Relaxed structures: Fm-3m Cu(111) on C2/m CuNbO3(021)

13 cells of Cu(111) on 1 of CuNbO3(021), with [13-4] along [1-12]; the film is strained by +4.5% and −0.3% in the plane and −1.2% along its normal. The learned potential PET-MAD placed the film on the substrate, for up to three pairs of terminations. DFT then relaxed up to 6 Å on each side of the interface, with the rest of the substrate held and the rest of the film rigid, and the same atoms of each slab alone.

The interface (Cu106Nb28O84), relaxed in r2SCAN+rVV10:
218
Lattice="9.0895 0 0 -4.417 8.2236 0 0 0 50.4" pbc="T T F"
O -1.269 3.299 7.176
O 4.749 2.511 7.439
O 2.204 0.857 7.782
Cu 8.178 1.591 7.865
Cu 5.404 0.882 8.054
O -2.238 6.21 8.222
O 4.288 8.059 8.413
Nb -1.407 4.525 8.504
O 3.634 5.245 8.625
O 1.595 7.497 8.704
Nb 4.434 3.556 8.861
Nb -2.872 7.988 8.924
O 0.232 4.67 9.266
O 6.231 3.745 9.622
Nb 3.035 6.884 9.594
Cu 0.566 2.957 9.804
O 3.445 2.561 9.999
Cu 6.821 2.005 10.105
O -1.31 7.978 10.312
O 1.011 1.261 10.373
O 4.927 7.025 10.701
O 7.333 0.363 10.808
O 2.406 5.823 11.165
Cu -0.698 6.459 11.204
Nb 3.016 1.336 11.514
Cu 5.609 5.618 11.634
Nb -0.176 0.466 11.941
O -0.08 4.903 12.032
O 2.255 3.08 12.209
O 4.619 1.316 12.351
O 6.198 4.105 12.429
O -0.6 2.197 12.568
O 1.749 0.437 12.683
Nb 1.827 4.814 12.676
Cu 0.687 7.962 13.086
Nb -1.312 3.885 13.26
O 3.932 7.612 13.368
Cu -1.975 7.111 13.45
O 3.426 4.923 13.881
O 1.369 6.482 13.923
O 0.699 4.045 14.315
O -1.359 5.605 14.357
Cu 4.043 3.417 14.788
O 7.224 2.916 14.87
Nb 3.38 6.643 14.978
Cu 1.381 2.566 15.152
O 4.736 1.867 15.555
Nb 0.241 5.715 15.562
O 7.084 0.107 15.67
O 1.931 1.037 15.932
O 4.928 6.494 15.875
O -0.225 7.423 16.137
Nb 6.618 1.816 16.246
O 2.123 5.664 16.252
Cu 5.478 4.965 16.655
Nb 3.479 0.888 16.83
O -0.365 4.615 16.937
Cu 2.816 4.114 17.02
O -0.872 1.926 17.451
O 6.16 3.485 17.492
O 5.49 1.048 17.885
O 3.433 2.607 17.926
Cu 8.834 0.42 18.357
O -1.49 8.142 18.44
Nb -0.918 3.646 18.547
Cu 1.755 7.792 18.721
Nb 5.032 2.717 19.131
O 5.11 7.093 19.124
O -1.631 5.334 19.239
O 0.63 3.496 19.444
O 2.306 6.263 19.502
O 4.567 4.426 19.707
O 6.915 2.666 19.822
Nb -2.097 7.043 19.815
Cu 1.18 1.968 20.224
Nb 3.854 6.114 20.399
O 4.426 1.618 20.506
Cu 7.608 1.117 20.589
O -0.497 7.152 21.02
O 1.862 0.488 21.061
O -3.224 6.275 21.454
O 3.807 7.834 21.495
Cu 0.12 5.646 21.927
O 3.301 5.145 22.009
Nb 3.873 0.649 22.116
Cu -2.543 4.795 22.291
O 0.812 4.096 22.694
Nb -3.682 7.944 22.7
O 3.161 2.337 22.809
O 5.421 0.499 23.014
O 7.098 3.266 23.071
O 0.269 1.429 23.276
Nb 2.695 4.045 23.384
O -1.8 7.893 23.391
Cu 1.555 7.194 23.794
Nb -0.444 3.117 23.968
O 4.801 6.844 24.076
Cu -1.107 6.343 24.158
O 4.295 4.155 24.589
O 2.237 5.714 24.631
O 1.567 3.277 25.023
O -0.491 4.837 25.065
Cu 4.911 2.649 25.496
O -0.997 2.148 25.578
Nb 4.248 5.875 25.686
Cu 2.249 1.798 25.86
O 5.604 1.099 26.263
Nb 1.101 4.932 26.287
O 2.738 0.162 26.442
O 3.555 7.562 26.418
O 5.805 5.694 26.561
O 0.671 6.664 26.783
Nb 7.499 1.068 26.982
O 2.996 4.873 26.955
Cu 6.341 4.165 27.333
Nb 4.275 0.151 27.375
Cu 3.613 3.273 27.677
O 0.47 3.906 27.727
O -0.069 1.133 28.225
O 7.014 2.717 28.194
O 6.288 0.244 28.593
O 4.159 1.733 28.565
O -0.734 7.243 28.921
Cu -4.034 7.729 28.985
Nb -0.16 2.929 29.323
Cu 2.342 6.851 29.322
O 5.658 6.054 29.581
Nb 5.747 1.803 29.869
O 2.527 5.157 29.972
O 1.313 2.407 30.188
O -0.756 4.586 30.222
Nb -1.623 6.253 30.153
O 5.133 3.564 30.357
O 7.632 1.911 30.532
Nb 4.143 5.15 30.768
Cu 8.267 0.29 31.216
Cu 1.81 0.949 31.236
O 5.138 0.869 31.254
O -1.764 7.418 31.59
O 4.316 6.799 31.751
Cu 5.448 1.203 33.183
Cu 7.909 1.885 33.242
Cu 1.287 2.5 33.245
Cu 3.721 3.187 33.206
Cu 6.187 3.775 33.241
Cu -0.448 4.377 33.245
Cu 0.553 0.074 33.333
Cu 1.991 4.983 33.251
Cu -2.143 6.24 33.267
Cu 0.329 6.854 33.311
Cu 2.724 7.539 33.32
Cu 3.019 0.646 33.356
Cu 4.467 5.56 33.373
Cu 6.452 2.289 35.219
Cu 8.164 0.41 35.288
Cu 1.559 1.06 35.308
Cu 4.028 1.709 35.256
Cu -0.177 2.941 35.258
Cu 2.283 3.565 35.285
Cu 4.74 4.181 35.316
Cu -1.913 4.843 35.25
Cu 0.559 5.444 35.272
Cu 3.008 6.099 35.314
Cu -3.612 6.755 35.284
Cu -1.161 7.362 35.291
Cu 1.281 8.014 35.257
Cu 4.268 0.241 37.293
Cu 6.723 0.87 37.291
Cu 0.093 1.512 37.294
Cu 2.563 2.138 37.299
Cu 5.017 2.765 37.296
Cu -1.635 3.399 37.265
Cu 0.828 4.026 37.292
Cu 3.291 4.66 37.307
Cu 5.753 5.303 37.305
Cu -0.888 5.923 37.29
Cu 1.557 6.572 37.294
Cu 4.029 7.208 37.31
Cu -2.602 7.832 37.309
Cu 0.388 0.066 39.321
Cu 2.845 0.699 39.321
Cu 5.302 1.331 39.321
Cu 7.759 1.964 39.321
Cu 1.126 2.596 39.321
Cu 3.583 3.229 39.321
Cu 6.04 3.862 39.321
Cu -0.593 4.494 39.321
Cu 1.865 5.127 39.321
Cu 4.322 5.759 39.321
Cu -2.311 6.392 39.321
Cu 0.146 7.024 39.321
Cu 2.603 7.657 39.321
Cu 8.03 0.517 41.33
Cu 1.397 1.149 41.33
Cu 3.854 1.782 41.33
Cu 6.311 2.415 41.33
Cu -0.321 3.047 41.33
Cu 2.136 3.68 41.33
Cu 4.593 4.312 41.33
Cu -2.04 4.945 41.33
Cu 0.417 5.577 41.33
Cu 2.874 6.21 41.33
Cu 5.331 6.843 41.33
Cu -1.301 7.475 41.33
Cu 1.156 8.108 41.33
Cu 4.129 0.334 43.324
Cu 6.586 0.966 43.324
Cu -0.046 1.599 43.324
Cu 2.411 2.231 43.324
Cu 4.868 2.864 43.324
Cu -1.765 3.497 43.324
Cu 0.692 4.129 43.324
Cu 3.149 4.762 43.324
Cu 5.606 5.394 43.324
Cu -1.026 6.027 43.324
Cu 1.431 6.66 43.324
Cu 3.888 7.292 43.324
Cu -2.744 7.925 43.324

The strained slab of Fm-3m Cu(111) alone (Cu78), relaxed in r2SCAN+rVV10:
78
Lattice="9.0895 0 0 -4.417 8.2236 0 0 0 23.04" pbc="T T F"
Cu 2.961 0.591 6.49
Cu 5.418 1.224 6.49
Cu 7.874 1.857 6.49
Cu 1.242 2.489 6.491
Cu 3.699 3.122 6.49
Cu 6.156 3.754 6.491
Cu -0.477 4.387 6.491
Cu 1.98 5.019 6.491
Cu 4.437 5.651 6.49
Cu -2.196 6.286 6.49
Cu 0.262 6.917 6.491
Cu 2.72 7.549 6.49
Cu -3.913 8.184 6.49
Cu 8.144 0.4 8.487
Cu 1.512 1.032 8.488
Cu 3.969 1.665 8.487
Cu 6.426 2.297 8.487
Cu -0.207 2.93 8.487
Cu 2.25 3.562 8.487
Cu 4.707 4.195 8.488
Cu -1.926 4.829 8.487
Cu 0.532 5.46 8.488
Cu 2.989 6.093 8.487
Cu 5.445 6.727 8.486
Cu -1.186 7.358 8.487
Cu 1.27 7.991 8.487
Cu 4.239 0.226 10.501
Cu 6.697 0.858 10.501
Cu 0.064 1.491 10.501
Cu 2.521 2.124 10.501
Cu 4.978 2.756 10.501
Cu -1.655 3.389 10.501
Cu 0.802 4.021 10.501
Cu 3.259 4.654 10.501
Cu 5.716 5.288 10.501
Cu -0.916 5.919 10.501
Cu 1.541 6.552 10.501
Cu 3.998 7.184 10.501
Cu -2.635 7.817 10.501
Cu 0.347 0.047 12.522
Cu 2.804 0.68 12.522
Cu 5.261 1.312 12.522
Cu 7.718 1.945 12.522
Cu 1.085 2.577 12.522
Cu 3.542 3.21 12.522
Cu 5.999 3.843 12.522
Cu -0.633 4.475 12.522
Cu 1.824 5.108 12.522
Cu 4.281 5.74 12.522
Cu -2.352 6.373 12.522
Cu 0.105 7.005 12.522
Cu 2.562 7.638 12.522
Cu 7.989 0.498 14.53
Cu 1.356 1.131 14.53
Cu 3.813 1.763 14.53
Cu 6.27 2.396 14.53
Cu -0.362 3.028 14.53
Cu 2.095 3.661 14.53
Cu 4.552 4.293 14.53
Cu -2.081 4.926 14.53
Cu 0.376 5.559 14.53
Cu 2.833 6.191 14.53
Cu 5.29 6.824 14.53
Cu -1.342 7.456 14.53
Cu 1.115 8.089 14.53
Cu 4.089 0.315 16.525
Cu 6.546 0.947 16.525
Cu -0.087 1.58 16.525
Cu 2.37 2.212 16.525
Cu 4.827 2.845 16.525
Cu -1.805 3.478 16.525
Cu 0.652 4.11 16.525
Cu 3.109 4.743 16.525
Cu 5.566 5.375 16.525
Cu -1.067 6.008 16.525
Cu 1.39 6.641 16.525
Cu 3.847 7.273 16.525
Cu -2.785 7.906 16.525
